Relaxed structures: Im-3m V(100) on P63/mmc ScTe(10-11)

7 cells of V(100) on 1 of ScTe(10-11), with [01-1] along [1-210]; the film is strained by −2.1% and −3.9% in the plane and +3.1% along its normal. The learned potential PET-MAD placed the film on the substrate, for up to three pairs of terminations. DFT then relaxed up to 6 Å on each side of the interface, with the rest of the substrate held and the rest of the film rigid, and the same atoms of each slab alone.

The interface (Sc16Te16V56), relaxed in r2SCAN+rVV10:
88
Lattice="4.1222 0 0 -2.0611 14.175 0 0 0 38.4" pbc="T T F"
Te 2.064 3.789 6.656
Te -0.002 7.678 6.939
Sc 2.056 9.546 7.933
Te -0.002 11.612 8.153
Sc 0.002 2.788 8.331
Sc 2.058 6.142 8.386
Sc 2.059 13.275 9.341
Te 2.06 1.172 9.787
Te -0.001 4.904 10.139
Te 2.059 8.41 10.473
Sc 0 10.502 10.949
Sc 2.061 3.514 11.701
Te 2.06 12.318 11.919
Sc 0 7.022 12.021
Sc 2.061 0.085 12.597
Te 0 2.12 13.297
Te 2.061 5.739 13.585
Te 0 9.358 13.873
Sc 2.061 11.393 14.573
Sc -0.001 4.433 15.033
Te 0 13.24 15.429
Sc 2.063 7.987 15.492
Sc 0 1.02 16.075
Te 2.061 3.047 16.562
Te 0.003 6.613 17.03
Te 2.065 10.256 17.308
Sc 0.003 12.157 18.333
Te 0 0.021 18.937
Sc 0.01 8.869 19.064
Sc 2.062 2.066 19.221
Sc 2.065 6.283 19.269
Te 0.001 4.114 19.802
V -0.001 13.947 20.934
V 2.053 12.306 21.003
V -0.01 10.725 21.137
V 2.077 8.623 21.19
V 0.004 1.675 21.257
V 0 6.461 21.344
V 2.062 4.096 21.489
V 2.06 1.928 22.678
V 2.063 6.231 22.687
V 0.002 8.333 22.666
V 2.052 10.294 22.73
V -0.004 12.291 22.745
V 0.002 4.08 22.769
V 2.059 14.141 22.798
V 2.063 4.088 24.222
V 0 6.155 24.228
V 2.059 8.166 24.236
V 2.059 0.035 24.345
V 0 2.033 24.261
V -0.005 10.158 24.269
V 2.059 12.178 24.283
V -0.001 0.028 25.817
V 2.061 2.06 25.803
V 0.001 4.082 25.78
V 2.059 6.117 25.791
V -0.002 8.121 25.791
V 2.059 10.143 25.791
V -0.001 12.167 25.803
V 2.06 0.024 27.302
V -0.001 2.049 27.302
V 2.06 4.074 27.302
V -0.001 6.099 27.302
V 2.06 8.124 27.302
V -0.001 10.149 27.302
V 2.06 12.174 27.302
V -0.003 0.022 28.866
V 2.058 2.047 28.866
V -0.003 4.072 28.866
V 2.058 6.097 28.866
V -0.003 8.122 28.866
V 2.059 10.147 28.866
V -0.003 12.172 28.866
V 2.058 0.018 30.393
V -0.003 2.043 30.393
V 2.058 4.068 30.393
V -0.003 6.093 30.393
V 2.058 8.118 30.393
V -0.003 10.143 30.393
V 2.058 12.168 30.393
V 4.114 0.014 31.799
V 2.053 2.039 31.799
V -0.008 4.064 31.799
V 2.053 6.089 31.799
V -0.008 8.114 31.799
V 2.053 10.139 31.799
V -0.008 12.164 31.799

The strained slab of Im-3m V(100) alone (V56), relaxed in r2SCAN+rVV10:
56
Lattice="4.1222 0 0 -2.0611 14.175 0 0 0 24" pbc="T T F"
V 2.049 0.06 6.792
V -0.011 2.084 6.792
V 2.05 4.107 6.792
V -0.011 6.132 6.792
V 2.05 8.158 6.792
V -0.011 10.184 6.792
V 2.049 12.211 6.792
V -0.006 0.068 8.178
V 2.055 2.093 8.178
V -0.006 4.118 8.178
V 2.055 6.143 8.177
V -0.006 8.168 8.177
V 2.055 10.193 8.177
V -0.006 12.219 8.177
V 2.057 0.072 9.695
V -0.004 2.097 9.696
V 2.058 4.122 9.695
V -0.003 6.147 9.695
V 2.058 8.172 9.695
V -0.004 10.197 9.695
V 2.057 12.223 9.695
V -0.001 0.076 11.265
V 2.06 2.101 11.266
V -0.001 4.126 11.265
V 2.061 6.151 11.265
V -0.001 8.176 11.265
V 2.06 10.201 11.265
V -0.001 12.226 11.265
V 2.062 0.078 12.746
V 0.001 2.103 12.746
V 2.062 4.128 12.746
V 0.001 6.153 12.746
V 2.062 8.178 12.746
V 0.001 10.203 12.746
V 2.062 12.228 12.746
V -0.001 0.076 14.31
V 2.06 2.101 14.31
V -0.001 4.126 14.31
V 2.06 6.151 14.31
V -0.001 8.176 14.31
V 2.06 10.201 14.31
V -0.001 12.226 14.31
V 2.059 0.072 15.838
V -0.002 2.097 15.838
V 2.059 4.122 15.838
V -0.002 6.147 15.838
V 2.059 8.172 15.838
V -0.002 10.197 15.838
V 2.059 12.222 15.838
V -0.006 0.068 17.244
V 2.055 2.093 17.244
V -0.006 4.118 17.244
V 2.055 6.143 17.244
V -0.006 8.168 17.244
V 2.055 10.193 17.244
V -0.006 12.218 17.244

The interface (Sc16Te16V56), relaxed in r2SCAN+rVV10:
88
Lattice="4.1222 0 0 -2.0611 14.175 0 0 0 38.4" pbc="T T F"
Te 2.059 6.623 6.67
Sc -0.003 8.53 7.639
Te 2.06 10.638 7.821
Sc 2.062 2.087 8.149
Sc -0.004 5.097 8.172
Sc -0.002 12.341 9.013
Te 0 0.306 9.348
Te 2.06 4.09 10.004
Te -0.001 7.485 10.207
Sc 2.06 9.598 10.624
Sc 0 2.568 11.35
Te -0.002 11.418 11.608
Sc 2.06 6.2 11.88
Sc 2.061 13.361 12.3
Te 2.061 1.221 13
Te 0 4.84 13.287
Te 2.061 8.459 13.575
Sc 0 10.494 14.275
Sc 2.061 3.594 14.836
Sc 0.001 7.079 15.095
Te 2.061 12.306 15.144
Sc 2.061 0.028 15.806
Te 0 2.039 16.254
Te 2.062 5.929 16.669
Te 0.002 9.398 17.081
Sc 0 4.361 17.854
Sc 2.062 11.36 18.142
Te 0.001 13.395 18.74
Sc 2.063 8.252 19.03
Sc 0 1.242 19.051
Te 2.062 3.232 19.626
Te 0.002 6.307 19.834
V -0.003 11.614 20.819
V 2.061 13.247 20.811
V 2.061 10.14 21.084
V 2.061 0.931 21.15
V 0.001 3.491 21.339
V 2.063 5.741 21.402
V 0.002 8.418 21.376
V 0 1.352 22.594
V 2.062 3.525 22.654
V 0.002 5.729 22.71
V 2.061 11.822 22.721
V 0 13.517 22.739
V 2.062 7.88 22.758
V 0 10.014 22.876
V 2.061 1.545 24.179
V 0.002 3.59 24.16
V 2.061 5.65 24.209
V 0.002 7.735 24.286
V 2.062 13.758 24.347
V 2.062 9.774 24.352
V 0 11.777 24.413
V 0 1.622 25.754
V 2.062 3.614 25.755
V 0 5.646 25.782
V 2.061 7.672 25.798
V 0.001 9.705 25.841
V 0 13.795 25.839
V 2.061 11.749 25.87
V 2.061 1.609 27.318
V 0 3.634 27.318
V 2.061 5.659 27.318
V 0 7.684 27.318
V 2.061 9.709 27.318
V 0 11.734 27.318
V 2.061 13.759 27.318
V -0.002 1.608 28.882
V 2.059 3.633 28.882
V -0.002 5.658 28.882
V 2.059 7.683 28.882
V -0.002 9.708 28.882
V 2.059 11.733 28.882
V -0.002 13.758 28.882
V 2.058 1.604 30.409
V -0.003 3.629 30.409
V 2.058 5.654 30.409
V -0.003 7.679 30.409
V 2.058 9.704 30.409
V -0.003 11.729 30.409
V 2.058 13.754 30.409
V -0.007 1.6 31.815
V 2.054 3.625 31.815
V -0.007 5.65 31.815
V 2.054 7.675 31.815
V -0.007 9.7 31.815
V 2.054 11.725 31.815
V -0.007 13.75 31.815
